Relaxed structures: Be2YN2Cl

Biaxial strain was applied to Be2YN2Cl in the (0001) plane. Positive strain is tensile. Indices refer to the conventional cell of the ordered crystal (P-6m2). The atoms and the rest of the lattice relaxed, so that the only stress is the imposed one.

Be2YN2Cl (P-6m2), -1.6% biaxial strain in the (0001) plane, relaxed in PBE (Quantum ESPRESSO):
{"group": "P-6m2", "cell": {"a": 3.074, "c": 8.445}, "sites": [["Be", "2g", 0, 0, 0.2369], ["Cl", "1a", 0, 0, 0], ["N", "2h", "1/3", "2/3", 0.3163], ["Y", "1f", "2/3", "1/3", 0.5]]}

Be2YN2Cl (P-6m2), -0.8% biaxial strain in the (0001) plane, relaxed in PBE (Quantum ESPRESSO):
{"group": "P-6m2", "cell": {"a": 3.099, "c": 8.438}, "sites": [["Be", "2g", 0, 0, 0.2371], ["Cl", "1a", 0, 0, 0], ["N", "2h", "1/3", "2/3", 0.3167], ["Y", "1f", "2/3", "1/3", 0.5]]}

Be2YN2Cl (P-6m2), +0.8% biaxial strain in the (0001) plane, relaxed in PBE (Quantum ESPRESSO):
{"group": "P-6m2", "cell": {"a": 3.149, "c": 8.424}, "sites": [["Be", "2g", 0, 0, 0.2375], ["Cl", "1a", 0, 0, 0], ["N", "2h", "1/3", "2/3", 0.3175], ["Y", "1f", "2/3", "1/3", 0.5]]}

Be2YN2Cl (P-6m2), +1.6% biaxial strain in the (0001) plane, relaxed in PBE (Quantum ESPRESSO):
{"group": "P-6m2", "cell": {"a": 3.174, "c": 8.418}, "sites": [["Be", "2g", 0, 0, 0.2377], ["Cl", "1a", 0, 0, 0], ["N", "2h", "1/3", "2/3", 0.3178], ["Y", "1f", "2/3", "1/3", 0.5]]}

Be2YN2Cl (P-6m2), +1.6% biaxial strain in the (0001) plane, other dimensions held, relaxed in PBE (Quantum ESPRESSO):
{"group": "P-6m2", "cell": {"a": 3.174, "c": 8.431}, "sites": [["Be", "2g", 0, 0, 0.2377], ["Cl", "1a", 0, 0, 0], ["N", "2h", "1/3", "2/3", 0.318], ["Y", "1f", "2/3", "1/3", 0.5]]}
